Relaxed structures from a DFT study of these cases:
- an O vacancy with added H near the interface of amorphous HfO2 on amorphous In2O3
- an O vacancy near the interface of amorphous HfO2 on amorphous In2O3

They can include metastable forms and reference structures, such as a clean host or a free molecule. Learned potentials proposed many of the starting structures, and made any amorphous part.

A periodic cell (HHf40In52O157, charge +3), relaxed in r2SCAN:
250
Lattice="11 0 0 0 11 0 0 0 26.2338" pbc="T T T"
O 10.881 9.485 0.035
Hf 7.706 8.176 0.232
O 5.861 9.485 0.232
Hf 5.555 5.463 0.298
O 9.52 7.182 0.299
O 10.952 4.554 0.385
In 9.807 0.229 0.615
O 1.071 0.786 0.561
In 1.784 5.661 0.591
O 3.878 6.433 0.578
O 7.702 0.877 0.693
O 2.682 3.643 0.98
O 2.847 9.612 1.241
In 5.705 0.329 1.372
In 0.721 2.888 1.411
In 4.421 8.263 1.456
O 3.749 1.246 1.578
O 6.472 7.238 1.668
O 8.66 9.384 1.671
O 9.874 1.958 1.9
In 10.695 8.316 1.923
In 7.893 2.854 2.017
O 5.595 4.585 2.073
O 1.443 7.176 2.112
In 2.125 0.135 2.511
O 6.084 1.979 2.638
In 4.196 3.045 2.659
O 0.938 4.662 2.882
O 0.206 10.145 3.08
O 8.177 4.662 3.156
O 5.58 10.11 3.191
O 1.307 1.908 3.3
In 7.466 9.17 3.319
O 4.3 7.385 3.432
In 6.32 5.988 3.464
In 10.118 5.332 3.587
O 9.943 7.436 3.715
In 2.372 6.386 3.759
In 10.247 1.413 3.952
O 8.218 1.959 4.075
O 3.489 4.46 4.125
O 7.075 7.592 4.509
O 2.671 10.52 4.529
In 6.321 0.907 4.594
O 4.333 1.952 4.641
In 1.584 3.541 4.626
In 4.235 8.993 4.844
O 10.404 3.408 4.89
O 7.892 10.402 4.935
In 0.779 9.54 5.035
O 2.236 8.004 5.239
In 8.131 3.672 5.31
O 6.326 5.008 5.397
O 1.284 5.548 5.5
In 8.881 7.523 5.598
O 10.713 0.432 5.716
O 9.181 5.5 5.668
In 4.765 3.644 5.817
In 3.222 0.821 6.145
O 5.095 10.62 6.133
O 6.682 2.38 6.247
O 1.86 2.527 6.438
O 10.342 8.826 6.472
O 4.584 7.862 6.654
In 8.992 10.523 6.662
In 10.768 4.772 6.817
In 2.61 6.668 6.913
O 4.111 5.134 7.179
In 5.956 6.28 7.172
O 7.546 7.861 7.179
O 4.22 2.261 7.51
In 0.344 1.556 7.552
O 1.9 10.853 7.619
O 9.813 3.074 7.672
In 5.712 9.328 7.833
In 6.055 1.389 7.988
O 1.487 4.953 8.087
O 7.425 10.748 8.078
O 10.146 0.046 8.412
In 2.928 3.571 8.5
O 9.838 5.938 8.453
O 1.625 7.639 8.465
In 0.459 9.331 8.521
O 7.209 5.112 8.6
In 8.223 7.17 9.038
O 5.9 7.643 9.095
O 4.753 10.868 9.06
O 1.516 2.099 9.378
In 9.031 3.951 9.408
In 2.743 0.32 9.596
In 0.628 6.117 9.551
O 9.677 8.716 9.623
O 6.469 2.223 9.839
O 4.059 4.377 10.007
In 8.685 10.802 9.977
In 6.083 4.296 10.179
O 1.458 9.887 10.395
O 9.369 1.804 10.641
O 10.703 4.506 10.557
O 6.808 9.999 10.861
In 5.558 0.71 11.041
In 0.355 2.599 11.143
In 5.841 7.897 11.114
O 7.995 7.228 11.152
O 7.932 4.189 11.268
O 3.573 1.074 11.39
O 0.704 6.984 11.434
O 5.82 5.782 11.711
In 9.836 8.147 11.689
O 1.982 4.079 11.877
In 3.754 5.228 11.908
O 3.751 7.402 11.876
In 2.031 8.604 11.89
O 9.189 10.187 12.017
In 8.294 2.483 12.435
In 7.743 5.745 12.743
O 6.73 1.045 12.763
In 0.302 5.249 12.758
O 0.906 1.431 12.863
In 2.925 2.366 12.963
O 10.208 3.516 12.998
O 4.65 3.518 13.093
O 5.974 8.603 13.079
In 7.365 10.105 13.113
O 0.257 8.948 13.226
O 9.583 6.698 13.303
In 10.473 10.889 13.489
O 3.115 9.2 13.603
O 9.163 1.467 14.105
O 3.932 5.797 14.064
Hf 4.416 7.776 14.126
O 7.307 3.608 14.153
O 1.521 3.867 14.409
O 6.667 6.17 14.508
O 0.88 6.382 14.518
O 3.566 1.11 14.557
Hf 0.064 2.589 14.73
Hf 5.422 4.337 14.757
O 8.907 9.397 14.788
Hf 10.55 7.826 14.919
In 2.267 10.454 14.954
O 0.519 0.497 15.273
Hf 2.42 5.449 15.508
O 5.729 8.36 15.618
Hf 7.951 2.347 15.692
O 9.671 3.751 15.713
O 6.806 0.424 15.834
O 1.073 8.825 15.806
O 3.617 3.84 15.939
O 3.291 7.325 15.969
Hf 4.785 0.947 16.07
H 5.203 9.024 16.135
O 5.917 2.81 16.224
O 9.213 6.704 16.235
Hf 7.081 6.993 16.377
O 3.945 10.033 16.376
O 9.324 1.114 16.595
Hf 8.399 10.298 16.605
O 0.907 2.498 16.688
O 5.662 5.53 16.659
Hf 9.376 4.884 17.314
Hf 2.475 8.582 17.328
O 1.834 5.169 17.405
Hf 0.167 0.783 17.533
O 8.007 3.396 17.54
O 7.355 8.761 17.465
O 10.134 9.789 17.503
O 3.668 1.375 17.613
Hf 2.572 3.186 17.677
O 1.668 10.412 17.905
Hf 6.211 4.197 17.999
O 7.62 5.846 18.181
O 0.94 7.523 18.211
O 4.416 3.587 18.579
O 7.95 10.96 18.64
O 10.637 4.587 18.776
O 1.516 1.684 19.016
O 10.087 1.648 19.068
Hf 10.423 8.609 19.118
O 3.419 9.039 19.16
Hf 6.476 9.749 19.172
Hf 2.989 0.201 19.324
Hf 1.316 5.86 19.417
O 5.877 7.884 19.47
O 5.07 0.058 19.646
O 2.131 3.928 19.65
O 3.266 6.218 19.709
O 9.043 7.414 19.81
Hf 0.233 3.012 20.132
O 6.184 4.588 20.089
Hf 7.188 6.502 20.259
Hf 8.855 0.72 20.359
O 10.437 10.115 20.378
Hf 4.114 3.796 20.544
Hf 4.05 7.697 20.628
O 7.18 1.906 20.655
O 0.521 7.646 20.701
O 3.674 1.79 20.819
O 7.096 10.203 21.028
O 2.093 10.711 21.084
O 0.327 5.038 21.182
O 9.565 2.574 21.33
O 8.508 5.224 21.277
Hf 5.605 0.901 21.52
O 5.521 6.696 21.584
Hf 7.486 3.589 21.852
Hf 9.934 6.638 21.903
O 1.108 2.567 21.955
O 3.194 4.776 22.026
O 7.857 7.631 22.013
Hf 0.881 9.353 21.977
O 2.784 8.121 22.137
O 5.375 2.943 22.154
O 9.11 0.242 22.334
Hf 2.493 1.108 22.705
O 10.024 8.626 22.734
O 4.266 10.934 22.666
Hf 8.029 9.611 22.901
Hf 1.314 4.476 23.037
O 0.693 0.342 23.183
Hf 10.199 1.777 23.206
O 6.497 4.816 23.233
O 0.618 6.485 23.271
Hf 6.551 6.824 23.438
O 6.738 0.361 23.499
O 8.211 2.812 23.523
Hf 4.452 4.407 23.643
O 6.147 8.854 23.618
O 2.978 2.812 23.806
O 9.18 6.302 23.905
O 10.763 3.619 23.987
O 1.206 9.01 23.967
O 4.612 6.423 24.058
Hf 2.654 7.303 24.081
O 2.499 5.228 24.531
Hf 4.999 10.303 24.497
O 2.971 0.387 24.77
Hf 10.475 7.88 24.758
O 8.55 9.031 24.817
O 9.384 1.107 24.976
O 3.582 8.883 25.004
Hf 7.417 1.749 25.076
In 9.381 4.696 25.282
O 4.96 3.847 25.516
O 6.915 6.559 25.466
O 5.417 1.107 25.552
O 1.306 7.372 25.678
Hf 1.853 9.98 25.74
In 3.48 2.19 25.85
O 7.815 3.583 26.178

A periodic cell (HHf40In52O157, net moment 1 μB), relaxed in r2SCAN:
250
Lattice="11 0 0 0 11 0 0 0 26.2338" pbc="T T T"
O 9.518 7.145 0.232
Hf 7.706 8.143 0.197
O 5.835 9.475 0.228
Hf 5.586 5.49 0.316
O 10.984 4.578 0.39
In 1.811 5.689 0.532
O 3.894 6.455 0.499
O 1.04 0.845 0.566
In 9.824 0.241 0.658
O 7.721 0.877 0.745
O 2.704 3.682 0.983
O 2.779 9.688 1.095
In 5.717 0.348 1.386
In 0.739 2.918 1.414
In 4.307 8.3 1.393
O 3.77 1.284 1.591
O 6.48 7.184 1.599
O 8.658 9.34 1.636
O 9.867 2.007 1.928
In 10.729 8.316 1.865
O 1.514 7.223 2.034
In 7.899 2.914 2.056
O 5.596 4.592 2.084
In 2.103 0.155 2.447
O 6.107 2.002 2.655
In 4.206 3.069 2.693
O 0.982 4.728 2.892
O 8.245 4.811 2.923
O 0.194 10.161 3.017
O 5.582 10.162 3.198
O 1.324 1.948 3.29
In 7.464 9.233 3.299
In 6.461 5.96 3.439
O 4.271 7.479 3.366
In 10.123 5.337 3.581
In 2.372 6.436 3.738
O 10.046 7.461 3.713
In 10.242 1.503 3.967
O 3.521 4.512 4.144
O 8.22 2.13 4.158
O 7.121 7.62 4.454
O 2.653 10.579 4.495
In 6.332 0.979 4.614
In 1.617 3.59 4.627
O 4.35 2.004 4.664
In 4.221 9.05 4.813
O 10.456 3.475 4.883
O 7.91 10.496 4.887
In 0.759 9.578 4.989
O 2.234 8.057 5.215
O 6.408 5.008 5.414
O 1.339 5.597 5.523
In 8.241 3.63 5.64
O 9.204 5.537 5.645
In 8.914 7.562 5.572
O 10.691 0.478 5.698
In 4.792 3.7 5.842
In 3.202 0.86 6.145
O 5.075 10.655 6.137
O 6.671 2.379 6.326
O 1.842 2.565 6.432
O 10.341 8.886 6.454
O 4.59 7.896 6.625
In 8.964 10.549 6.659
In 10.812 4.897 6.838
In 2.644 6.737 6.917
O 7.57 7.899 7.145
O 4.144 5.184 7.216
In 5.991 6.329 7.168
In 0.315 1.625 7.532
O 4.194 2.31 7.514
O 9.693 3.176 7.549
O 1.874 10.919 7.632
In 5.674 9.361 7.848
In 6.004 1.41 8.04
O 1.504 5.003 8.121
O 7.397 10.769 8.102
O 10.112 0.129 8.391
O 9.839 6.026 8.45
O 1.579 7.695 8.418
In 2.946 3.627 8.547
In 0.436 9.398 8.522
O 7.213 5.13 8.617
In 8.204 7.255 9.061
O 5.951 7.679 9.086
O 4.699 10.91 9.076
O 1.475 2.171 9.376
In 9.005 4.002 9.41
In 2.686 0.382 9.628
In 0.638 6.189 9.574
O 9.652 8.794 9.619
O 6.46 2.264 9.868
In 8.652 10.869 9.967
O 4.04 4.321 10.118
In 6.06 4.354 10.214
O 1.404 9.947 10.416
O 10.679 4.562 10.521
O 9.367 1.905 10.612
O 6.691 9.983 10.889
In 5.511 0.754 11.054
In 5.672 7.952 11.138
In 0.374 2.705 11.17
O 7.963 7.345 11.179
O 3.589 7.389 11.241
O 7.913 4.274 11.309
O 3.532 1.151 11.422
O 0.638 7.053 11.45
O 5.793 5.862 11.717
In 9.82 8.223 11.72
O 1.941 4.223 11.942
In 2.06 8.61 11.865
In 3.721 5.391 11.967
O 9.148 10.259 11.958
In 8.284 2.539 12.422
O 6.766 1.065 12.687
In 7.708 5.887 12.729
In 0.257 5.371 12.818
O 0.915 1.469 12.864
In 2.946 2.424 13.047
O 10.234 3.586 13.005
O 4.584 3.675 13.127
In 7.287 10.07 13.058
O 5.85 8.575 13.175
O 9.572 6.776 13.344
O 0.251 9.005 13.264
O 3.174 9.102 13.55
In 10.41 10.906 13.464
O 9.213 1.515 14.072
O 7.25 3.487 14.175
O 4.012 6.084 14.17
O 1.603 3.841 14.453
O 3.616 1.089 14.606
O 6.769 6.015 14.583
O 0.831 6.394 14.639
O 8.791 9.372 14.59
Hf 0.113 2.594 14.67
Hf 4.538 8.105 14.728
Hf 5.444 4.321 14.798
In 2.247 10.47 14.782
Hf 10.519 7.944 15.053
H 6.987 0.353 15.161
O 0.476 0.494 15.243
Hf 2.459 5.498 15.517
Hf 7.985 2.269 15.654
O 9.664 3.61 15.717
O 1.227 8.809 15.689
O 6.244 8.461 15.794
O 3.654 3.881 15.978
O 3.861 9.779 16.075
Hf 4.825 0.685 16.225
O 5.936 2.555 16.234
O 9.25 6.533 16.241
O 3.374 7.199 16.34
Hf 7.17 6.837 16.437
Hf 8.115 10.031 16.451
O 9.094 0.814 16.601
O 0.852 2.429 16.696
O 5.724 5.375 16.718
O 10.049 9.357 16.872
Hf 9.394 4.762 17.323
Hf 0.068 0.735 17.443
O 1.734 5.078 17.362
Hf 2.284 8.535 17.377
O 6.281 10.749 17.354
O 8.029 3.253 17.527
O 3.594 1.181 17.614
Hf 2.546 3.153 17.652
O 7.844 8.378 17.745
O 1.512 10.402 17.902
Hf 6.23 4.005 18.023
O 0.673 7.494 18.12
O 7.662 5.643 18.248
O 4.405 3.392 18.565
O 10.614 4.475 18.804
Hf 9.93 8.622 18.798
O 8.479 10.387 18.804
O 10.054 1.583 19.046
O 1.485 1.659 19.008
Hf 6.558 9.723 19.069
O 3.194 9.053 19.199
Hf 2.896 0.154 19.408
Hf 1.216 5.84 19.37
O 5.849 7.887 19.372
O 2.128 3.903 19.627
O 3.161 6.272 19.557
O 4.976 10.801 19.837
O 9.073 7.196 19.889
Hf 0.232 2.933 20.144
O 6.122 4.491 20.071
Hf 7.151 6.427 20.207
O 10.511 9.905 20.223
Hf 8.927 0.607 20.425
Hf 4.088 3.667 20.528
Hf 4.034 7.672 20.507
O 7.203 1.808 20.583
O 0.517 7.416 20.638
O 3.646 1.706 20.808
O 7.166 10.244 21.027
O 0.292 4.911 21.188
O 1.928 10.742 21.219
O 9.576 2.491 21.35
O 8.428 5.137 21.272
Hf 5.619 0.784 21.525
O 5.487 6.654 21.493
Hf 0.846 9.09 21.722
Hf 7.457 3.49 21.831
Hf 9.904 6.524 21.83
O 1.085 2.467 21.997
O 3.192 4.724 21.975
O 7.801 7.597 21.972
O 2.788 8.06 22.033
O 5.376 2.853 22.134
O 9.322 0.118 22.363
O 10.013 8.523 22.617
O 4.256 10.915 22.708
Hf 2.474 1.066 22.825
Hf 8.034 9.56 22.865
Hf 1.314 4.442 23.023
O 6.461 4.781 23.184
O 0.648 6.46 23.202
Hf 10.226 1.782 23.296
Hf 6.499 6.802 23.367
O 6.779 0.316 23.498
O 8.202 2.761 23.508
Hf 4.442 4.404 23.612
O 6.15 8.829 23.611
O 0.813 0.597 23.827
O 2.993 2.826 23.809
O 1.159 9.041 23.802
O 9.203 6.278 23.867
O 10.742 3.659 23.998
O 4.569 6.439 23.95
Hf 2.63 7.316 23.999
O 2.502 5.232 24.503
Hf 5.033 10.304 24.526
Hf 10.472 7.875 24.665
O 8.569 9.002 24.769
O 3.143 0.434 24.854
O 3.524 8.918 24.9
O 9.362 1.116 25.03
Hf 7.436 1.772 25.114
In 9.389 4.771 25.332
O 6.907 6.544 25.394
O 4.98 3.885 25.498
Hf 1.773 10.097 25.546
O 5.485 1.131 25.574
O 1.278 7.378 25.588
In 3.541 2.248 25.875
O 7.829 3.599 26.172
O 10.865 9.499 26.214

A periodic cell (HHf40In52O157, charge +2, net moment 1 μB), relaxed in r2SCAN:
250
Lattice="11 0 0 0 11 0 0 0 26.2338" pbc="T T T"
Hf 7.693 8.164 0.21
O 5.818 9.478 0.248
Hf 5.625 5.464 0.331
O 9.506 7.171 0.256
O 10.962 4.594 0.416
In 1.811 5.686 0.524
O 3.919 6.426 0.496
O 1.039 0.848 0.571
In 9.801 0.25 0.663
O 7.694 0.912 0.759
O 2.69 3.688 0.993
O 2.769 9.686 1.114
In 5.696 0.346 1.407
In 0.728 2.923 1.42
In 4.286 8.282 1.36
O 3.752 1.285 1.599
O 6.512 7.163 1.608
O 8.653 9.382 1.634
O 9.87 2.01 1.925
In 10.732 8.321 1.864
O 1.518 7.216 2.036
In 7.882 2.879 2.058
O 5.591 4.586 2.105
In 2.1 0.157 2.463
O 6.079 2.001 2.678
In 4.193 3.063 2.704
O 0.958 4.717 2.908
O 0.193 10.158 3.033
O 8.178 4.695 3.176
O 5.595 10.157 3.221
O 1.317 1.945 3.301
In 7.485 9.229 3.305
O 4.302 7.434 3.351
In 6.316 6.022 3.463
In 10.118 5.359 3.592
In 2.369 6.407 3.728
O 9.999 7.466 3.693
In 10.255 1.474 3.966
O 8.221 2 4.117
O 3.504 4.503 4.153
O 7.097 7.633 4.469
O 2.67 10.554 4.494
In 6.324 0.941 4.622
In 1.597 3.578 4.64
O 4.339 1.988 4.674
In 4.24 9.025 4.798
O 10.417 3.458 4.906
O 7.893 10.432 4.946
In 0.778 9.562 4.994
O 2.25 8.03 5.19
In 8.136 3.716 5.344
O 6.327 5.046 5.409
O 1.303 5.586 5.517
In 8.889 7.572 5.576
O 10.724 0.463 5.704
O 9.189 5.55 5.683
In 4.772 3.674 5.854
In 3.221 0.836 6.142
O 5.093 10.639 6.134
O 6.693 2.418 6.29
O 1.882 2.555 6.44
O 10.349 8.868 6.456
O 4.591 7.872 6.617
In 8.995 10.564 6.664
In 10.782 4.833 6.824
In 2.637 6.705 6.888
O 4.127 5.156 7.237
In 5.972 6.303 7.188
O 7.55 7.888 7.163
In 0.349 1.606 7.535
O 4.232 2.272 7.538
O 1.893 10.881 7.61
O 9.822 3.132 7.678
In 5.708 9.34 7.804
In 6.068 1.42 8.024
O 1.501 4.962 8.1
O 7.423 10.763 8.124
O 10.146 0.105 8.401
O 1.599 7.673 8.401
In 2.958 3.6 8.532
O 9.831 6 8.503
In 0.444 9.365 8.483
O 7.206 5.125 8.643
In 8.183 7.244 9.07
O 5.942 7.676 9.097
O 4.723 10.865 9.06
O 1.526 2.117 9.381
In 9.06 4.06 9.396
In 0.675 6.159 9.538
In 2.704 0.321 9.592
O 9.642 8.786 9.606
O 6.503 2.158 9.941
In 8.69 10.846 9.965
O 4.075 4.228 10.124
In 6.095 4.263 10.213
O 1.406 9.903 10.392
O 10.751 4.516 10.564
O 9.409 1.805 10.695
In 5.471 0.64 11
O 6.693 9.954 10.959
In 0.419 2.602 11.147
In 5.627 7.857 11.126
O 7.95 7.377 11.216
O 7.974 4.251 11.289
O 3.577 7.29 11.29
O 3.525 1.044 11.442
O 0.67 7.024 11.409
O 5.815 5.776 11.719
In 9.876 8.199 11.653
In 2.08 8.586 11.838
O 1.991 4.105 11.942
In 3.753 5.283 11.967
O 9.132 10.219 12.003
In 8.413 2.55 12.426
In 0.295 5.285 12.681
In 7.722 5.863 12.703
O 6.649 0.89 12.867
O 0.91 1.406 12.9
In 2.947 2.353 13.039
O 10.274 3.535 13.039
In 7.336 9.773 13.023
O 4.612 3.572 13.15
O 5.836 8.401 13.19
O 0.251 8.968 13.223
O 9.62 6.719 13.274
H 6.22 1.51 13.48
In 10.386 10.859 13.53
O 3.15 9.079 13.554
O 9.164 1.478 14.11
O 7.194 3.306 14.076
O 4.098 5.987 14.209
O 1.669 3.745 14.462
O 0.945 6.306 14.485
O 3.661 1.026 14.585
O 6.955 5.851 14.63
Hf 0.159 2.559 14.707
Hf 4.463 8.026 14.744
O 8.801 9.383 14.706
Hf 5.464 4.278 14.812
In 2.21 10.429 14.783
Hf 10.607 7.729 14.899
O 0.482 0.476 15.279
Hf 2.497 5.407 15.525
Hf 8.097 2.427 15.711
O 9.694 3.711 15.707
O 1.113 8.77 15.719
O 6.093 8.302 15.839
O 3.696 3.827 16.007
O 3.786 9.772 16.127
O 6.003 2.503 16.207
O 9.364 6.589 16.233
Hf 4.737 0.709 16.265
O 3.292 7.176 16.298
Hf 7.203 6.835 16.434
O 9.09 0.937 16.596
Hf 8.334 10.061 16.605
O 0.839 2.439 16.72
O 5.738 5.372 16.72
O 6.37 10.749 17.06
O 10.203 9.74 17.263
Hf 9.433 4.841 17.364
O 1.73 5.066 17.354
Hf 2.307 8.57 17.379
Hf 0.081 0.72 17.541
O 3.546 1.222 17.64
O 8.063 3.342 17.571
Hf 2.523 3.145 17.705
O 7.962 8.401 17.71
O 1.602 10.431 17.933
Hf 6.237 4.047 18.069
O 0.718 7.484 18.133
O 7.684 5.71 18.249
O 4.417 3.402 18.584
O 10.63 4.51 18.833
O 8.308 10.55 18.832
Hf 10.1 8.58 18.949
O 1.466 1.669 19.047
Hf 6.485 9.803 19.007
O 10.039 1.606 19.089
O 3.261 9.072 19.198
Hf 1.244 5.851 19.398
O 5.882 7.946 19.378
Hf 2.892 0.171 19.453
O 2.127 3.915 19.645
O 3.184 6.282 19.562
O 4.995 10.959 19.723
O 9.059 7.222 19.939
O 6.119 4.55 20.079
Hf 0.209 2.959 20.186
Hf 7.151 6.482 20.234
O 10.479 9.968 20.29
Hf 8.867 0.659 20.451
Hf 4.037 7.689 20.527
O 7.175 1.869 20.614
Hf 4.091 3.696 20.552
O 0.472 7.505 20.59
O 3.622 1.736 20.845
O 7.074 10.255 21.034
O 0.299 4.958 21.196
O 1.92 10.753 21.234
O 8.422 5.168 21.295
O 9.55 2.537 21.382
Hf 5.602 0.822 21.536
O 5.486 6.695 21.498
Hf 0.845 9.124 21.786
Hf 7.449 3.535 21.873
Hf 9.889 6.551 21.866
O 1.071 2.497 22.01
O 3.181 4.753 21.984
O 7.79 7.621 22.008
O 2.764 8.081 22.028
O 5.361 2.893 22.151
O 9.259 0.161 22.387
O 10 8.553 22.644
O 4.239 10.917 22.694
Hf 2.462 1.095 22.84
Hf 8.002 9.589 22.876
Hf 1.308 4.465 23.038
O 6.439 4.822 23.2
O 0.664 6.506 23.179
Hf 10.202 1.805 23.32
Hf 6.467 6.841 23.391
O 6.747 0.365 23.508
O 8.189 2.822 23.557
Hf 4.425 4.429 23.63
O 6.127 8.864 23.625
O 0.785 0.61 23.811
O 2.972 2.852 23.82
O 1.159 9.064 23.834
O 9.226 6.293 23.893
O 4.538 6.468 23.936
O 10.739 3.682 24.013
Hf 2.613 7.337 24.014
O 2.487 5.251 24.521
Hf 5.008 10.328 24.532
Hf 10.455 7.903 24.691
O 3.123 0.454 24.846
O 8.547 9.024 24.778
O 3.514 8.932 24.927
O 9.332 1.148 25.05
Hf 7.401 1.8 25.13
In 9.377 4.775 25.345
O 6.899 6.568 25.396
O 4.979 3.881 25.5
O 5.46 1.136 25.596
O 1.26 7.381 25.601
Hf 1.765 10.121 25.577
In 3.527 2.259 25.887
O 7.786 3.655 26.218
O 10.854 9.515 26.223

A periodic cell (HHf40In52O157, charge +3), relaxed in r2SCAN:
250
Lattice="11 0 0 0 11 0 0 0 26.2338" pbc="T T T"
O 7.754 3.688 0.003
Hf 7.693 8.14 0.218
Hf 5.711 5.407 0.34
O 9.518 7.175 0.265
O 5.794 9.435 0.299
O 10.957 4.587 0.425
In 1.834 5.655 0.483
O 3.976 6.352 0.486
O 1.016 0.86 0.576
In 9.783 0.246 0.667
O 7.685 0.922 0.764
O 2.688 3.669 0.996
O 2.727 9.707 1.099
In 4.173 8.243 1.278
In 5.694 0.318 1.428
In 0.72 2.915 1.415
O 3.757 1.277 1.615
O 6.62 7.052 1.605
O 8.647 9.387 1.642
In 10.759 8.306 1.843
O 9.855 2.006 1.952
O 1.578 7.216 1.995
In 7.867 2.866 2.076
O 5.627 4.534 2.127
In 2.088 0.163 2.459
O 6.092 1.96 2.717
In 4.211 3.044 2.717
O 0.971 4.728 2.914
O 0.201 10.143 3.037
O 8.196 4.662 3.208
O 1.317 1.95 3.309
O 4.316 7.453 3.304
In 7.488 9.224 3.31
O 5.617 10.18 3.288
In 6.358 5.992 3.46
In 10.124 5.35 3.588
In 2.395 6.401 3.702
O 10.039 7.461 3.695
In 10.261 1.487 3.981
O 8.224 1.99 4.184
O 3.528 4.496 4.158
O 7.114 7.616 4.465
O 2.672 10.565 4.503
In 1.618 3.585 4.635
In 6.339 0.928 4.671
O 4.361 1.989 4.71
In 4.251 9.031 4.767
O 10.44 3.466 4.925
In 0.785 9.556 4.986
O 7.899 10.395 4.984
O 2.267 8.032 5.164
In 8.157 3.703 5.401
O 6.351 5.031 5.427
O 1.334 5.596 5.512
In 8.907 7.583 5.566
O 10.73 0.472 5.715
O 9.199 5.559 5.688
In 4.799 3.664 5.881
In 3.226 0.84 6.15
O 5.083 10.636 6.16
O 6.706 2.401 6.383
O 1.899 2.573 6.447
O 10.357 8.884 6.459
O 4.601 7.877 6.602
In 9 10.581 6.685
In 10.808 4.859 6.808
In 2.654 6.722 6.87
O 4.141 5.165 7.232
In 5.985 6.317 7.176
O 7.559 7.896 7.15
In 0.351 1.63 7.526
O 4.234 2.263 7.581
O 1.9 10.901 7.616
O 9.82 3.169 7.665
In 5.686 9.366 7.808
In 6.053 1.429 8.147
O 1.509 4.988 8.094
O 7.424 10.778 8.163
O 10.143 0.143 8.408
O 1.6 7.699 8.37
In 2.961 3.624 8.526
O 9.839 6.047 8.487
In 0.453 9.398 8.484
O 7.192 5.125 8.638
In 8.194 7.289 9.054
O 5.951 7.716 9.086
O 4.74 10.869 9.135
O 1.529 2.14 9.363
In 9.069 4.136 9.366
In 0.69 6.193 9.525
In 2.721 0.352 9.591
O 9.647 8.833 9.596
In 8.683 10.881 9.99
O 6.478 2.125 10.109
O 4.081 4.248 10.11
In 6.098 4.263 10.238
O 1.42 9.928 10.378
O 10.755 4.546 10.54
O 9.413 1.842 10.687
O 6.674 10.01 11.046
In 0.444 2.647 11.121
In 5.608 7.884 11.106
In 5.423 0.631 11.21
O 3.561 7.308 11.242
O 7.956 7.422 11.172
O 7.999 4.35 11.26
O 0.662 7.059 11.386
O 3.472 1.084 11.459
In 9.878 8.237 11.644
O 5.806 5.799 11.687
In 2.082 8.61 11.832
O 1.977 4.149 11.922
In 3.748 5.31 11.957
O 9.101 10.228 12.008
In 8.502 2.692 12.401
In 0.302 5.337 12.676
In 7.679 5.975 12.69
O 0.874 1.447 12.864
O 10.294 3.596 13.039
In 2.907 2.392 13.065
O 4.577 3.603 13.105
In 7.328 9.741 13.108
O 5.906 8.258 13.171
O 0.278 9.004 13.201
O 9.608 6.772 13.257
O 6.151 0.494 13.45
O 3.202 9.108 13.509
In 10.394 10.887 13.486
H 6.483 1.404 13.646
O 9.14 1.478 14.039
O 7.083 3.053 13.965
O 4.104 5.995 14.19
O 1.646 3.77 14.45
O 0.947 6.338 14.465
O 3.472 1.091 14.645
O 7.025 5.678 14.631
Hf 0.15 2.565 14.701
Hf 4.475 8.033 14.731
O 8.836 9.335 14.707
Hf 5.443 4.224 14.789
In 2.186 10.407 14.767
Hf 10.589 7.755 14.904
O 0.452 0.478 15.25
Hf 2.496 5.421 15.509
Hf 8.074 2.384 15.685
O 9.647 3.684 15.657
O 1.122 8.771 15.701
O 6.159 8.274 15.764
O 3.691 3.83 15.968
O 3.817 9.759 16.069
Hf 4.738 0.693 16.177
O 5.99 2.53 16.198
O 9.376 6.556 16.209
O 3.306 7.185 16.278
Hf 7.225 6.794 16.414
O 9.065 0.908 16.549
Hf 8.31 10.026 16.595
O 0.814 2.444 16.701
O 5.733 5.371 16.697
O 6.358 10.73 17.054
O 10.197 9.727 17.242
Hf 9.428 4.8 17.341
O 1.738 5.058 17.334
Hf 2.306 8.56 17.372
Hf 0.076 0.703 17.511
O 8.055 3.31 17.549
O 3.595 1.208 17.606
Hf 2.527 3.127 17.68
O 7.972 8.361 17.689
O 1.619 10.436 17.883
Hf 6.23 4.035 18.04
O 0.717 7.483 18.111
O 7.694 5.685 18.227
O 4.405 3.41 18.562
O 10.628 4.49 18.81
O 8.31 10.518 18.82
Hf 10.087 8.57 18.937
O 1.475 1.663 19.009
Hf 6.472 9.804 19.004
O 10.041 1.583 19.069
O 3.267 9.076 19.168
Hf 2.902 0.173 19.425
Hf 1.237 5.839 19.378
O 5.882 7.944 19.358
O 3.171 6.287 19.541
O 2.123 3.905 19.624
O 4.993 10.95 19.737
O 9.05 7.216 19.934
O 6.119 4.537 20.058
Hf 0.209 2.943 20.167
Hf 7.147 6.47 20.219
O 10.479 9.96 20.275
Hf 8.867 0.644 20.443
Hf 4.091 3.692 20.535
Hf 4.032 7.689 20.505
O 7.177 1.86 20.615
O 0.464 7.498 20.568
O 3.623 1.733 20.833
O 7.079 10.254 21.034
O 0.292 4.944 21.176
O 1.922 10.751 21.212
O 8.418 5.162 21.286
O 9.553 2.521 21.372
Hf 5.604 0.821 21.537
O 5.477 6.689 21.468
Hf 0.841 9.12 21.763
Hf 7.444 3.532 21.868
Hf 9.889 6.543 21.855
O 1.068 2.485 21.995
O 3.177 4.742 21.969
O 7.782 7.61 22.01
O 2.761 8.093 22.005
O 5.36 2.891 22.144
O 9.261 0.151 22.384
O 9.997 8.543 22.632
O 4.239 10.917 22.702
Hf 2.461 1.093 22.825
Hf 8.005 9.578 22.875
Hf 1.309 4.456 23.017
O 0.685 6.503 23.143
O 6.43 4.827 23.189
Hf 10.199 1.798 23.315
Hf 6.43 6.849 23.371
O 6.747 0.374 23.521
O 8.191 2.835 23.564
Hf 4.419 4.425 23.622
O 6.121 8.874 23.626
O 0.788 0.607 23.817
O 2.971 2.846 23.809
O 1.151 9.062 23.821
O 9.262 6.278 23.897
O 4.505 6.475 23.887
O 10.75 3.67 24.009
Hf 2.595 7.334 23.986
O 2.481 5.241 24.512
Hf 4.998 10.324 24.534
Hf 10.449 7.896 24.684
O 3.121 0.459 24.844
O 8.549 9.012 24.778
O 3.499 8.922 24.945
O 9.323 1.157 25.055
Hf 7.387 1.795 25.123
In 9.383 4.75 25.334
O 6.886 6.578 25.365
O 4.995 3.856 25.484
Hf 1.739 10.144 25.546
O 5.458 1.106 25.619
O 1.252 7.359 25.587
In 3.536 2.255 25.885
O 10.849 9.518 26.224
